Relaxed surfaces of Au2Cs (Immm)

Miller indices refer to the conventional cell with roughly a = 8.3 Å, b = 4.6 Å, c = 20.0 Å. A slab's termination, or an adsorbate's site, needn't be the most stable one. Unless it was free, the lattice is the bulk crystal's, which may come from another functional.

A (001) slab (32 Au and 16 Cs atoms), relaxed in r2SCAN+rVV10:
48
Lattice="8.305 0 0 0 9.3828 0 0 0 36.7699" pbc="T T F"
Au 1.908 2.346 8.716
Au 6.397 7.037 8.716
Cs 4.153 0 9.903
Cs 4.153 4.691 9.903
Cs 0 0 10.402
Cs 0 4.691 10.402
Au 4.156 2.346 12.837
Au 4.149 7.037 12.837
Au 2.761 0 13.211
Au 5.544 0 13.211
Au 6.918 2.346 13.227
Au 2.761 4.691 13.211
Au 5.544 4.691 13.211
Au 1.387 7.037 13.227
Au 1.399 2.346 13.318
Au 6.906 7.037 13.318
Au 0 0 13.677
Au 0 4.691 13.677
Cs 4.155 2.346 16.184
Cs 4.15 7.037 16.184
Cs 8.292 2.346 16.517
Cs 0.013 7.037 16.517
Au 2.319 0.008 18.385
Au 2.319 4.683 18.385
Au 5.986 4.699 18.385
Au 5.986 9.375 18.385
Cs 8.292 2.346 20.253
Cs 0.013 7.037 20.253
Cs 4.155 2.346 20.586
Cs 4.15 7.037 20.586
Au 0 0 23.092
Au 0 4.691 23.092
Au 1.399 2.346 23.452
Au 6.918 2.346 23.543
Au 1.387 7.037 23.543
Au 6.906 7.037 23.452
Au 2.761 0 23.559
Au 5.544 0 23.559
Au 2.761 4.691 23.559
Au 5.544 4.691 23.559
Au 4.156 2.346 23.933
Au 4.149 7.037 23.933
Cs 0 0 26.368
Cs 0 4.691 26.368
Cs 4.153 0 26.867
Cs 4.153 4.691 26.867
Au 1.908 2.346 28.054
Au 6.397 7.037 28.054

A (001) slab (16 Au and 8 Cs atoms), relaxed in r2SCAN+rVV10 with the first 10 atoms held:
24
Lattice="4.6914 0 0 0 8.305 0 0 0 34.0119" pbc="T T F"
Au 2.346 4.153 15.085
Au 2.346 1.389 15.3
Au 2.346 6.916 15.3
Au 0 2.763 15.411
Au 0 5.542 15.411
Au 0 0 15.627
Cs 2.346 4.153 18.385
Cs 2.346 0 18.524
Au 0 2.169 20.453
Au 0 6.136 20.453
Cs 0 0 8.318
Cs 0 4.153 8.251
Au 2.346 2.068 10.091
Au 2.346 6.238 10.091
Cs 0 4.153 12.214
Cs 0 0 12.377
Cs 2.346 0 22.425
Cs 2.346 4.153 22.483
Au 0 0 25.485
Au 0 2.771 25.509
Au 0 5.534 25.509
Au 2.346 1.393 25.57
Au 2.346 6.912 25.57
Au 2.346 4.153 25.726

A (015) slab (32 Au and 16 Cs atoms), relaxed in r2SCAN+rVV10:
48
Lattice="8.305 0 0 -4.1525 15.5401 0 0 0 27.0684" pbc="T T F"
Au 4.153 5.802 8.498
Au -1.391 5.867 8.581
Au 1.391 5.867 8.581
Cs 4.153 14.915 8.918
Cs 0 9.134 8.994
Cs 4.153 9.18 9.013
Cs 0 15.127 9.089
Au -1.94 12.13 9.329
Au 1.94 12.13 9.329
Au 0 3.56 9.362
Au 2.758 3.627 9.487
Au 5.547 3.627 9.487
Au 1.387 1.86 11.055
Au 6.918 1.86 11.055
Au 4.153 2.038 11.261
Cs 0 5.683 11.962
Cs 4.153 5.766 11.99
Au -2.028 8.765 12.029
Au 2.028 8.765 12.029
Cs 4.153 11.74 12.134
Cs 0 11.809 12.316
Au 4.153 15.484 12.5
Au 2.757 0.107 12.654
Au 5.548 0.107 12.654
Au -2.757 14.056 14.415
Au 2.757 14.056 14.415
Au 0 14.219 14.568
Cs 0 2.354 14.752
Cs 4.153 2.423 14.934
Au 2.028 5.398 15.039
Au 6.277 5.398 15.039
Cs 4.153 8.397 15.078
Cs 0 8.48 15.106
Au 4.153 12.125 15.807
Au -1.387 12.302 16.013
Au 1.387 12.302 16.013
Au -2.758 10.535 17.582
Au 2.758 10.535 17.582
Au 1.94 2.033 17.739
Au 6.365 2.033 17.739
Au 0 10.603 17.707
Cs 4.153 14.576 17.979
Cs 0 5.029 18.074
Cs 4.153 4.983 18.055
Cs 0 14.788 18.151
Au -1.391 8.296 18.487
Au 1.391 8.296 18.487
Au 4.153 8.361 18.57

A (114) slab (32 Au and 16 Cs atoms), relaxed in r2SCAN+rVV10 with the first 18 atoms held:
48
Lattice="9.5385 0 0 -0.1544 13.0643 0 0 0 28.7911" pbc="T T F"
Au 4.559 10.748 12.234
Au 9.328 10.834 12.303
Cs 4.615 6.723 12.501
Cs 2.307 0.94 13.102
Au 6.978 9.893 13.3
Au 2.209 9.98 13.37
Au 5.189 3.221 13.563
Cs 8.23 5.337 14.008
Au 9.384 8.875 14.226
Au 4.615 9.298 14.565
Cs 5.769 12.836 14.783
Au 8.965 1.887 15.228
Au 2.251 8.193 15.421
Au 7.021 8.28 15.491
Cs 2.307 4.168 15.689
Cs 9.384 11.45 16.29
Au 4.671 7.339 16.488
Au 9.44 7.425 16.557
Au 9.413 1.252 8.26
Cs 0.616 4.473 8.487
Cs 4.989 9.733 8.709
Au 7.021 0.348 9.08
Au 3.35 6.578 9.217
Au 2.269 0.552 9.298
Cs 4.669 3.28 9.778
Au 9.306 12.28 10.038
Au 4.51 12.743 10.21
Au 7.406 5.496 10.542
Cs 0.505 7.933 10.772
Au 2.199 11.421 11.012
Au 6.9 11.638 11.188
Cs 8.271 2.119 11.702
Au 1.705 4.447 11.984
Au 2.91 0.662 16.807
Cs 5.882 2.989 17.089
Au 7.099 6.535 17.603
Au 2.261 6.752 17.779
Cs 3.955 10.24 18.019
Au 6.593 12.677 18.25
Au -0.05 5.43 18.581
Au 4.693 5.892 18.753
Cs 9.484 1.828 19.013
Au 2.346 4.557 19.493
Au 1.111 11.595 19.574
Au 7.132 4.761 19.711
Cs 9.01 8.44 20.082
Cs 3.999 0.635 20.304
Au 4.741 3.857 20.531

A (103) slab (32 Au and 16 Cs atoms), relaxed in r2SCAN+rVV10 with the first 14 atoms held:
48
Lattice="9.3828 0 0 2.3457 16.0974 0 0 0 26.8996" pbc="T T F"
Au 4.691 11.788 12.327
Au 9.383 11.788 12.327
Cs 2.346 7.678 12.986
Cs 7.037 7.678 12.986
Au 2.346 13.07 12.954
Au 7.037 13.07 12.954
Au 4.691 4.779 13.106
Au 9.383 4.779 13.106
Cs 2.346 1.933 13.45
Cs 7.037 1.933 13.45
Au 4.691 13.939 14.087
Au 9.383 13.939 14.087
Au 2.346 15.072 14.871
Au 7.037 15.072 14.871
Cs 9.376 9.055 7.236
Au 4.691 7.199 9.323
Au 2.336 8.417 9.788
Au 7.045 8.414 9.796
Au 9.382 6.953 9.936
Cs 2.431 4.377 10.184
Cs 6.954 4.366 10.181
Au 4.691 9.705 10.493
Au 9.382 9.653 10.613
Cs 4.68 14.834 10.624
Cs 9.397 14.87 10.649
Au 4.682 1.502 10.731
Au 9.393 1.566 10.723
Au 2.352 10.826 11.301
Au 7.031 10.822 11.312
Cs 2.349 11.048 15.441
Cs 7.036 10.928 15.655
Au 4.536 8.164 15.833
Au 9.537 8.179 15.822
Cs 2.332 5.219 16.004
Au 4.691 15.962 15.978
Au 9.384 15.96 15.979
Cs 7.048 5.52 16.313
Au 4.692 1.096 16.632
Au 9.382 1.145 16.568
Au 2.345 2.176 17.548
Au 7.037 2.24 17.463
Au 4.529 11.704 18.129
Au 9.547 11.702 18.13
Au 4.686 3.37 18.166
Au 9.388 3.365 18.178
Cs 7.036 14.207 18.399
Cs 2.348 14.432 18.503
Cs 2.345 8.923 18.702
